Relaxed structures: In0.25Ga0.75As0.25P0.75/In0.1875Al0.8125As0.125P0.875 on GaP(001)

Each layer is strained to the substrate's lattice, and an alloy is one quasirandom cell.

Bulk In0.25Ga0.75As0.25P0.75, strained in its (001) plane (4 As, 12 Ga, 4 In and 12 P atoms), relaxed in r2SCAN+rVV10:
32
Lattice="7.6863 0 0 0 7.6863 0 0 0 11.5066" pbc="T T T"
Ga 7.612 3.877 0.649
Ga 3.924 3.878 0.667
In 3.848 7.649 0.685
In 7.681 7.652 0.665
As 1.913 3.927 2.032
P 5.783 3.867 2.154
P 1.909 7.583 2.233
As 5.778 0.013 2.355
In 1.881 1.926 3.644
Ga 5.81 5.693 3.645
Ga 1.873 5.75 3.64
Ga 5.809 2.022 3.667
As 3.853 5.744 5.053
P 7.672 5.743 5.061
As 3.928 1.938 5.173
P 7.599 1.939 5.175
Ga 7.659 3.874 6.488
Ga 7.645 7.652 6.482
Ga 3.866 3.879 6.563
Ga 3.878 7.646 6.556
P 1.903 3.932 7.807
P 1.904 7.59 7.844
P 5.779 3.858 7.911
P 5.779 7.674 7.95
In 1.92 1.948 9.302
Ga 5.772 1.947 9.299
Ga 1.912 5.724 9.288
Ga 5.771 5.743 9.295
P 3.855 5.676 10.648
P 7.673 5.676 10.65
P 3.946 2.009 10.763
P 7.588 2.011 10.76

Bulk In0.1875Al0.8125As0.125P0.875, strained in its (001) plane (13 Al, 2 As, 3 In and 14 P atoms), relaxed in r2SCAN+rVV10:
32
Lattice="7.6863 0 0 0 7.6863 0 0 0 11.3781" pbc="T T T"
Al 3.804 -0.001 0.678
Al 0.002 3.848 0.7
Al 3.841 3.843 0.71
In 0.033 7.68 0.661
P 1.915 3.849 2.079
P 5.773 3.851 2.076
P 2.009 7.675 2.203
As 5.675 7.676 2.209
Al 1.896 1.959 3.491
Al 5.799 2.004 3.529
Al 1.934 5.719 3.529
Al 5.759 5.676 3.567
P 0.014 2.024 4.906
As 3.837 2.03 4.923
P 0.012 5.664 4.906
P 3.836 5.651 4.922
In 0 0 6.401
Al 0.008 3.847 6.402
Al 3.837 3.882 6.444
In 3.844 7.647 6.436
P 1.924 3.852 7.81
P 5.762 3.852 7.808
P 1.912 7.685 8.015
P 5.774 7.685 8.015
Al 1.937 1.979 9.264
Al 5.745 1.975 9.27
Al 1.932 5.712 9.271
Al 5.75 5.717 9.277
P 0.002 2.042 10.593
P 0.002 5.643 10.592
P 3.835 1.942 10.683
P 3.835 5.744 10.683

A superlattice of the two layers (20 Al, 12 As, 17 Ga, 11 In and 36 P atoms), relaxed in r2SCAN:
96
Lattice="7.6863 0 0 0 7.6863 0 0 0 34.3298" pbc="T T T"
In 0.012 7.672 0.622
Ga 7.646 3.861 0.651
In 3.834 7.627 0.71
Ga 3.901 3.897 0.765
As 1.894 3.935 2.094
P 5.81 3.85 2.158
P 1.889 7.572 2.24
As 5.801 0.02 2.327
Ga 5.83 5.698 3.625
In 1.882 1.908 3.654
Ga 5.82 2.012 3.666
Ga 1.859 5.763 3.669
As 3.866 5.747 5.035
P 7.663 5.748 5.071
As 3.936 1.933 5.165
P 7.601 1.934 5.175
Ga 3.87 3.88 6.547
Ga 7.659 3.871 6.479
Ga 3.885 7.643 6.543
Ga 7.644 7.654 6.477
P 1.905 3.93 7.791
P 1.906 7.59 7.824
P 5.78 3.856 7.896
P 5.782 7.674 7.933
In 1.916 1.943 9.283
Ga 5.776 1.943 9.274
Ga 1.909 5.727 9.264
Ga 5.777 5.746 9.269
P 3.857 5.687 10.606
P 7.672 5.679 10.629
P 3.95 1.996 10.726
P 7.584 2.005 10.743
Ga 3.928 3.879 12.098
Ga 7.604 3.878 12.129
In 3.853 7.646 12.165
In 7.677 7.648 12.161
As 1.935 3.924 13.459
P 5.751 3.877 13.607
P 1.917 7.585 13.714
As 5.769 0.002 13.851
In 1.913 1.951 15.091
Ga 5.777 2.041 15.115
Ga 1.906 5.721 15.076
Ga 5.778 5.674 15.136
P 0.018 5.634 16.453
P 7.598 2.049 16.557
As 3.821 5.734 16.578
As 3.927 1.943 16.671
In 0.003 7.653 17.934
Al 7.682 3.873 17.989
Al 3.841 3.862 18.1
Al 3.821 7.662 18.058
P 1.886 3.856 19.4
P 5.795 3.881 19.41
P 1.973 7.675 19.504
As 5.699 7.659 19.556
Al 1.878 1.958 20.795
Al 5.811 2.014 20.834
Al 1.918 5.726 20.842
Al 5.769 5.676 20.917
P 0.011 2.028 22.22
As 3.833 2.037 22.206
P 0.018 5.665 22.238
P 3.824 5.652 22.227
In 7.684 0.008 23.708
Al 0.009 3.844 23.713
Al 3.832 3.88 23.737
In 3.841 7.657 23.723
P 1.926 3.849 25.104
P 5.756 3.85 25.099
P 1.916 0 25.304
P 5.766 -0.001 25.304
Al 1.937 1.977 26.546
Al 5.743 1.972 26.553
Al 1.932 5.714 26.552
Al 5.748 5.719 26.559
P 0.003 2.038 27.866
P 0.002 5.647 27.867
P 3.832 1.939 27.952
P 3.833 5.747 27.956
Al 3.795 0.002 29.321
Al 0.003 3.846 29.338
Al 3.84 3.84 29.341
In 0.042 7.682 29.315
P 1.921 3.849 30.701
P 5.768 3.84 30.695
As 5.667 0 30.836
P 2.018 7.678 30.861
Al 1.908 1.98 32.127
Al 5.79 2.008 32.159
Al 1.949 5.7 32.161
Al 5.751 5.673 32.158
P 0.012 2.029 33.51
P 3.863 5.636 33.538
P 7.68 5.657 33.476
As 3.841 2.039 33.575
